Relaxed structures from a DFT study of the reaction Cl* + H* → HCl(g) (recombinative desorption) with one atom from each of two neighbouring top atoms that aren't dimerised (GeH-Cl and GeH-H) on otherwise H-covered Ge(001)-2×1, strained by −1.5% in its plane

They can include metastable forms and reference structures, such as a clean host or a free molecule. Learned potentials proposed many of the starting structures, and made any amorphous part.

A slab (Ge112H48), relaxed in r2SCAN+rVV10 with the first 64 atoms held:
160
Lattice="15.761 0 0 0 15.761 0 0 0 25" pbc="T T F"
H 1.97 0.81 6
H 5.91 0.81 6
H 9.851 0.81 6
H 13.791 0.81 6
H 1.97 3.13 6
H 5.91 3.13 6
H 9.851 3.13 6
H 13.791 3.13 6
H 1.97 4.751 6
H 5.91 4.751 6
H 9.851 4.751 6
H 13.791 4.751 6
H 1.97 7.07 6
H 5.91 7.07 6
H 9.851 7.07 6
H 13.791 7.07 6
H 1.97 8.691 6
H 5.91 8.691 6
H 9.851 8.691 6
H 13.791 8.691 6
H 1.97 11.01 6
H 5.91 11.01 6
H 9.851 11.01 6
H 13.791 11.01 6
H 1.97 12.631 6
H 5.91 12.631 6
H 9.851 12.631 6
H 13.791 12.631 6
H 1.97 14.951 6
H 5.91 14.951 6
H 9.851 14.951 6
H 13.791 14.951 6
Ge 1.97 1.97 7.013
Ge 5.91 1.97 7.013
Ge 9.851 1.97 7.013
Ge 13.791 1.97 7.013
Ge 1.97 5.91 7.013
Ge 5.91 5.91 7.013
Ge 9.851 5.91 7.013
Ge 13.791 5.91 7.013
Ge 1.97 9.851 7.013
Ge 5.91 9.851 7.013
Ge 9.851 9.851 7.013
Ge 13.791 9.851 7.013
Ge 1.97 13.791 7.013
Ge 5.91 13.791 7.013
Ge 9.851 13.791 7.013
Ge 13.791 13.791 7.013
Ge 0 1.97 8.442
Ge 3.94 1.97 8.442
Ge 7.88 1.97 8.442
Ge 11.821 1.97 8.442
Ge 0 5.91 8.442
Ge 3.94 5.91 8.442
Ge 7.88 5.91 8.442
Ge 11.821 5.91 8.442
Ge 0 9.851 8.442
Ge 3.94 9.851 8.442
Ge 7.88 9.851 8.442
Ge 11.821 9.851 8.442
Ge 0 13.791 8.442
Ge 3.94 13.791 8.442
Ge 7.88 13.791 8.442
Ge 11.821 13.791 8.442
Ge 3.971 0 9.865
Ge 7.85 0 9.865
Ge 11.851 0 9.865
Ge 15.731 0 9.865
Ge 3.971 3.94 9.865
Ge 7.85 3.94 9.865
Ge 11.851 3.94 9.865
Ge 15.731 3.941 9.865
Ge 3.97 7.88 9.865
Ge 7.85 7.88 9.865
Ge 11.851 7.88 9.865
Ge 15.731 7.881 9.865
Ge 3.971 11.821 9.865
Ge 7.85 11.821 9.865
Ge 11.851 11.821 9.865
Ge 15.731 11.821 9.865
Ge 1.97 0 11.213
Ge 9.851 0 11.213
Ge 1.97 3.941 11.213
Ge 9.851 3.94 11.213
Ge 1.97 7.88 11.213
Ge 9.851 7.88 11.213
Ge 1.97 11.821 11.213
Ge 9.851 11.82 11.213
Ge 5.91 0 11.373
Ge 13.791 0 11.372
Ge 5.911 3.94 11.372
Ge 13.791 3.94 11.372
Ge 5.91 7.881 11.372
Ge 13.791 7.881 11.372
Ge 5.911 11.821 11.372
Ge 13.791 11.821 11.372
Ge 1.97 1.97 12.595
Ge 9.85 1.97 12.595
Ge 1.97 5.911 12.596
Ge 9.851 5.911 12.595
Ge 1.97 9.85 12.595
Ge 9.85 9.85 12.595
Ge 1.97 13.791 12.596
Ge 9.851 13.791 12.595
Ge 5.91 1.97 12.845
Ge 13.79 1.97 12.845
Ge 5.91 5.91 12.845
Ge 13.791 5.911 12.845
Ge 5.91 9.851 12.845
Ge 13.791 9.851 12.845
Ge 5.911 13.791 12.845
Ge 13.791 13.791 12.845
Ge 0.106 1.97 14.158
Ge 3.833 1.97 14.158
Ge 7.987 1.971 14.159
Ge 11.714 1.97 14.158
Ge 0.106 5.91 14.158
Ge 3.834 5.911 14.159
Ge 7.987 5.911 14.159
Ge 11.715 5.91 14.159
Ge 0.106 9.851 14.158
Ge 3.833 9.851 14.158
Ge 7.987 9.851 14.159
Ge 11.714 9.851 14.159
Ge 0.107 13.791 14.159
Ge 3.834 13.79 14.159
Ge 7.987 13.791 14.158
Ge 11.714 13.79 14.159
Ge 0.726 0.001 15.442
Ge 3.214 0 15.442
Ge 8.606 0 15.442
Ge 11.094 0 15.441
Ge 0.725 3.94 15.442
Ge 3.213 3.94 15.441
Ge 8.608 3.94 15.442
Ge 11.095 3.94 15.441
Ge 0.726 7.881 15.442
Ge 3.214 7.881 15.441
Ge 8.606 7.881 15.442
Ge 11.095 7.88 15.443
Ge 0.727 11.821 15.441
Ge 3.214 11.82 15.442
Ge 8.606 11.821 15.441
Ge 11.094 11.82 15.442
H 0.168 0 16.875
H 3.773 0.001 16.875
H 8.048 0 16.874
H 11.651 0.002 16.874
H 0.167 3.94 16.874
H 3.77 3.941 16.874
H 8.051 3.94 16.875
H 11.653 3.938 16.873
H 0.168 7.88 16.874
H 3.771 7.883 16.874
H 8.049 7.881 16.876
H 11.652 7.881 16.875
H 0.169 11.819 16.874
H 3.772 11.82 16.875
H 8.049 11.821 16.874
H 11.651 11.82 16.875
